Relaxed structures from a DFT study of N2 adsorbed on hydroxylated monoclinic HfO2(-111), with 2.3 terminal OH and 2.3 bridging OH per nm²

They can include metastable forms and reference structures, such as a clean host or a free molecule. Learned potentials proposed many of the starting structures, and made any amorphous part.

A slab (H12Hf36N2O78), relaxed in r2SCAN+rVV10 with the first 45 atoms held:
128
Lattice="11.8704 0 0 -4.9449 11.0328 0 0 0 28" pbc="T T F"
H 5.751 0.775 5.004
H 0.148 4.439 5
H 6.411 8.122 5.001
O 6.536 0.742 5.556
O 0.933 4.409 5.553
O 7.196 8.091 5.554
H 7.313 2.317 5.789
H 1.708 5.995 5.787
H -3.897 9.674 5.787
O 7.827 3.063 6.194
O 2.221 6.74 6.193
O -3.384 10.418 6.194
O 10.59 0.437 6.717
O 4.985 4.115 6.717
O -0.62 7.793 6.717
O 4.18 0.523 6.891
O -1.425 4.201 6.891
O 4.84 7.878 6.891
O 1.743 1.992 7.309
Hf 9.5 2.307 7.263
O 8.008 5.67 7.308
Hf 3.895 5.984 7.263
O 2.403 9.348 7.307
Hf -1.71 9.662 7.263
Hf 6.26 0.164 7.485
O 8.253 0.694 7.528
Hf 3.756 2.563 7.468
Hf 0.655 3.841 7.484
O 2.648 4.372 7.528
Hf -1.849 6.241 7.467
Hf 6.92 7.519 7.484
O -2.957 8.05 7.527
Hf 4.416 9.918 7.467
Hf 0.508 0.409 7.787
Hf 6.774 4.087 7.787
Hf 1.168 7.764 7.787
O 5.817 2.115 8.188
O 0.213 5.793 8.187
O 6.478 9.47 8.187
O -0.555 2.245 8.378
O 5.71 5.923 8.378
O 0.104 9.6 8.378
O 8.502 3.201 8.729
O 2.897 6.879 8.728
O -2.708 10.556 8.728
O 3.698 2.768 9.435
O -1.906 6.448 9.437
O 4.361 10.122 9.434
O 6.613 0.147 9.785
O 1.007 3.827 9.789
O 7.277 7.503 9.791
O 0.206 0.298 9.94
O 6.471 3.978 9.939
O 0.866 7.655 9.94
Hf 5.49 1.977 10.296
Hf -0.12 5.659 10.305
Hf 6.154 9.331 10.297
Hf -0.267 2.278 10.545
Hf 5.999 5.956 10.546
Hf 0.393 9.632 10.546
O 4.224 0.414 10.615
O -1.382 4.09 10.617
O 4.886 7.769 10.615
O 9.626 1.681 10.677
O 4.021 5.36 10.677
O -1.583 9.037 10.684
Hf 8.511 3.494 10.752
Hf 2.907 7.173 10.751
Hf -2.699 10.85 10.752
Hf 8.362 0.119 10.984
Hf 2.755 3.797 10.985
Hf -2.841 7.469 10.999
O 1.77 1.795 11.355
O 8.035 5.47 11.36
O 2.432 9.15 11.354
O 7.234 1.949 11.502
O 1.632 5.629 11.507
O -3.971 9.305 11.51
O 4.549 3.007 11.848
O 5.211 10.361 11.848
O -1.059 6.673 11.863
O -0.277 2.541 12.577
O 5.985 6.215 12.577
O 0.388 9.904 12.574
O 8.799 3.515 12.918
O 3.206 7.205 12.919
O -2.409 10.888 12.921
O 2.423 3.661 13.084
O -3.179 7.334 13.101
O 3.088 11.016 13.083
Hf 1.471 1.685 13.511
Hf 7.732 5.354 13.511
Hf 2.134 9.04 13.506
O 5.596 1.395 13.743
O 6.255 8.749 13.744
Hf 7.59 1.925 13.806
Hf 4.493 3.214 13.81
O -0.011 5.073 13.77
Hf 1.986 5.609 13.797
Hf -3.62 9.287 13.803
Hf 5.155 10.567 13.811
Hf -1.118 6.888 13.851
O 0.241 0.099 14.004
Hf -1.263 3.465 14.037
O 6.506 3.772 14.008
Hf 5.007 7.147 14.038
O 0.908 7.457 13.973
Hf -0.599 10.829 14.031
O 9.665 1.568 14.411
O 4.058 5.246 14.404
O -1.551 8.941 14.399
O 3.263 1.668 14.574
O -2.359 5.316 14.572
O 3.923 9.021 14.575
O 0.419 2.715 15.103
O 6.682 6.39 15.102
O 1.073 10.063 15.101
H 0.934 3.463 15.501
H 7.198 7.138 15.503
H 1.589 10.811 15.503
O 7.305 1.331 15.732
O 1.714 5.04 15.738
O 7.962 8.702 15.734
H 8.093 1.29 16.279
H 2.52 4.984 16.257
H -3.128 8.688 16.294
N -0.621 6.954 16.365
N -0.362 7.092 17.416

A slab (H12Hf36N2O78), relaxed in r2SCAN+rVV10 with the first 45 atoms held:
128
Lattice="11.8704 0 0 -4.9449 11.0328 0 0 0 28" pbc="T T F"
H 5.751 0.775 5.004
H 0.148 4.439 5
H 6.411 8.122 5.001
O 6.536 0.742 5.556
O 0.933 4.409 5.553
O 7.196 8.091 5.554
H 7.313 2.317 5.789
H 1.708 5.995 5.787
H -3.897 9.674 5.787
O 7.827 3.063 6.194
O 2.221 6.74 6.193
O -3.384 10.418 6.194
O 10.59 0.437 6.717
O 4.985 4.115 6.717
O -0.62 7.793 6.717
O 4.18 0.523 6.891
O -1.425 4.201 6.891
O 4.84 7.878 6.891
O 1.743 1.992 7.309
Hf 9.5 2.307 7.263
O 8.008 5.67 7.308
Hf 3.895 5.984 7.263
O 2.403 9.348 7.307
Hf -1.71 9.662 7.263
Hf 6.26 0.164 7.485
O 8.253 0.694 7.528
Hf 3.756 2.563 7.468
Hf 0.655 3.841 7.484
O 2.648 4.372 7.528
Hf -1.849 6.241 7.467
Hf 6.92 7.519 7.484
O -2.957 8.05 7.527
Hf 4.416 9.918 7.467
Hf 0.508 0.409 7.787
Hf 6.774 4.087 7.787
Hf 1.168 7.764 7.787
O 5.817 2.115 8.188
O 0.213 5.793 8.187
O 6.478 9.47 8.187
O -0.555 2.245 8.378
O 5.71 5.923 8.378
O 0.104 9.6 8.378
O 8.502 3.201 8.729
O 2.897 6.879 8.728
O -2.708 10.556 8.728
O 3.697 2.765 9.434
O -1.906 6.443 9.435
O 4.358 10.118 9.434
O 6.612 0.146 9.786
O 1.008 3.826 9.788
O 7.273 7.503 9.789
O 0.205 0.298 9.938
O 6.47 3.979 9.94
O 0.866 7.654 9.938
Hf 5.491 1.977 10.295
Hf -0.113 5.655 10.296
Hf 6.152 9.331 10.295
Hf -0.267 2.276 10.546
Hf 0.392 9.63 10.545
O 4.225 0.412 10.618
O -1.379 4.091 10.62
Hf 5.996 5.956 10.561
O 4.885 7.768 10.619
O 9.626 1.681 10.674
O 4.02 5.358 10.68
O -1.586 9.036 10.676
Hf 8.511 3.496 10.751
Hf 2.91 7.172 10.753
Hf -2.699 10.849 10.752
Hf 8.361 0.12 10.981
Hf 2.756 3.794 10.985
Hf -2.85 7.474 10.986
O 1.77 1.791 11.356
O 8.036 5.473 11.354
O 2.43 9.146 11.357
O 7.236 1.954 11.497
O 1.634 5.631 11.507
O -3.977 9.305 11.509
O 4.549 3.005 11.843
O -1.052 6.685 11.847
O 5.213 10.361 11.845
O -0.279 2.529 12.578
O 5.982 6.214 12.595
O 0.377 9.886 12.577
O 8.806 3.519 12.919
O 3.21 7.203 12.939
O -2.408 10.876 12.924
O 2.421 3.652 13.081
O -3.176 7.337 13.083
O 3.082 11.023 13.071
Hf 1.471 1.678 13.512
Hf 7.736 5.355 13.506
Hf 2.128 9.039 13.507
O 5.596 1.385 13.736
O -0.004 5.068 13.74
Hf 7.59 1.926 13.802
Hf 4.495 3.205 13.806
Hf 1.99 5.6 13.8
Hf -1.108 6.886 13.809
O 6.25 8.745 13.77
Hf -3.621 9.278 13.81
Hf 5.153 10.576 13.805
O 0.244 0.092 14.007
Hf -1.258 3.468 14.035
O 6.509 3.766 14.001
O 0.906 7.447 14.005
Hf -0.6 10.82 14.037
Hf 5.003 7.148 14.084
O 9.662 1.569 14.409
O 4.06 5.22 14.398
O -1.547 8.921 14.411
O 3.264 1.66 14.575
O -2.334 5.337 14.568
O 3.912 9.055 14.56
O 0.419 2.713 15.1
O 6.732 6.374 15.091
O 1.078 10.068 15.1
H 0.932 3.464 15.498
H 7.241 7.124 15.497
H 1.594 10.819 15.497
O 7.303 1.333 15.729
O 1.708 5.019 15.734
O 7.973 8.688 15.743
H 8.094 1.294 16.274
H 2.509 4.929 16.258
H -3.1 8.651 16.277
N 4.473 7.21 16.584
N 4.287 7.235 17.66

A slab (H12Hf36N2O78), relaxed in r2SCAN+rVV10 with the first 45 atoms held:
128
Lattice="11.8704 0 0 -4.9449 11.0328 0 0 0 28" pbc="T T F"
H 5.751 0.775 5.004
H 0.148 4.439 5
H 6.411 8.122 5.001
O 6.536 0.742 5.556
O 0.933 4.409 5.553
O 7.196 8.091 5.554
H 7.313 2.317 5.789
H 1.708 5.995 5.787
H -3.897 9.674 5.787
O 7.827 3.063 6.194
O 2.221 6.74 6.193
O -3.384 10.418 6.194
O 10.59 0.437 6.717
O 4.985 4.115 6.717
O -0.62 7.793 6.717
O 4.18 0.523 6.891
O -1.425 4.201 6.891
O 4.84 7.878 6.891
O 1.743 1.992 7.309
Hf 9.5 2.307 7.263
O 8.008 5.67 7.308
Hf 3.895 5.984 7.263
O 2.403 9.348 7.307
Hf -1.71 9.662 7.263
Hf 6.26 0.164 7.485
O 8.253 0.694 7.528
Hf 3.756 2.563 7.468
Hf 0.655 3.841 7.484
O 2.648 4.372 7.528
Hf -1.849 6.241 7.467
Hf 6.92 7.519 7.484
O -2.957 8.05 7.527
Hf 4.416 9.918 7.467
Hf 0.508 0.409 7.787
Hf 6.774 4.087 7.787
Hf 1.168 7.764 7.787
O 5.817 2.115 8.188
O 0.213 5.793 8.187
O 6.478 9.47 8.187
O -0.555 2.245 8.378
O 5.71 5.923 8.378
O 0.104 9.6 8.378
O 8.502 3.201 8.729
O 2.897 6.879 8.728
O -2.708 10.556 8.728
O 3.697 2.765 9.434
O -1.906 6.443 9.435
O 4.358 10.118 9.434
O 6.613 0.145 9.786
O 1.008 3.826 9.788
O 7.273 7.503 9.789
O 0.205 0.298 9.938
O 6.47 3.979 9.94
O 0.866 7.654 9.938
Hf 5.491 1.977 10.295
Hf -0.113 5.655 10.296
Hf 6.152 9.331 10.295
Hf -0.267 2.276 10.546
Hf 0.392 9.63 10.546
O 4.224 0.412 10.618
O -1.379 4.091 10.62
Hf 5.996 5.956 10.561
O 4.885 7.768 10.62
O 9.626 1.681 10.674
O 4.02 5.358 10.68
O -1.586 9.036 10.676
Hf 8.511 3.496 10.751
Hf 2.91 7.172 10.754
Hf -2.699 10.848 10.752
Hf 8.361 0.12 10.982
Hf 2.755 3.794 10.985
Hf -2.85 7.473 10.986
O 1.77 1.79 11.356
O 8.036 5.473 11.355
O 2.43 9.146 11.357
O 7.236 1.954 11.498
O 1.634 5.631 11.506
O -3.977 9.305 11.509
O 4.549 3.005 11.843
O -1.052 6.685 11.847
O 5.213 10.361 11.845
O -0.28 2.529 12.578
O 5.982 6.214 12.595
O 0.377 9.885 12.577
O 8.806 3.519 12.919
O 3.21 7.202 12.939
O -2.408 10.875 12.924
O 2.42 3.651 13.081
O -3.177 7.337 13.083
O 3.082 11.022 13.072
Hf 1.471 1.677 13.512
Hf 7.736 5.355 13.507
Hf 2.128 9.038 13.508
O 5.596 1.384 13.736
O -0.004 5.067 13.74
Hf 7.59 1.925 13.802
Hf 4.495 3.204 13.805
Hf 1.99 5.599 13.8
Hf -1.108 6.886 13.809
O 6.25 8.744 13.77
Hf -3.621 9.277 13.809
Hf 5.153 10.576 13.805
O 0.244 0.092 14.008
Hf -1.258 3.467 14.035
O 6.509 3.765 14.001
O 0.906 7.447 14.005
Hf -0.6 10.819 14.038
Hf 5.003 7.148 14.084
O 9.662 1.568 14.41
O 4.06 5.218 14.395
O -1.548 8.92 14.411
O 3.263 1.659 14.575
O -2.335 5.337 14.568
O 3.913 9.054 14.561
O 0.419 2.712 15.1
O 6.732 6.374 15.091
O 1.078 10.067 15.1
H 0.933 3.463 15.498
H 7.242 7.125 15.497
H 1.594 10.818 15.497
O 7.303 1.331 15.729
O 1.709 5.02 15.735
O 7.973 8.686 15.742
H 8.093 1.293 16.274
H 2.508 4.931 16.26
H -3.1 8.648 16.276
N 4.456 7.185 16.581
N 4.261 7.185 17.655
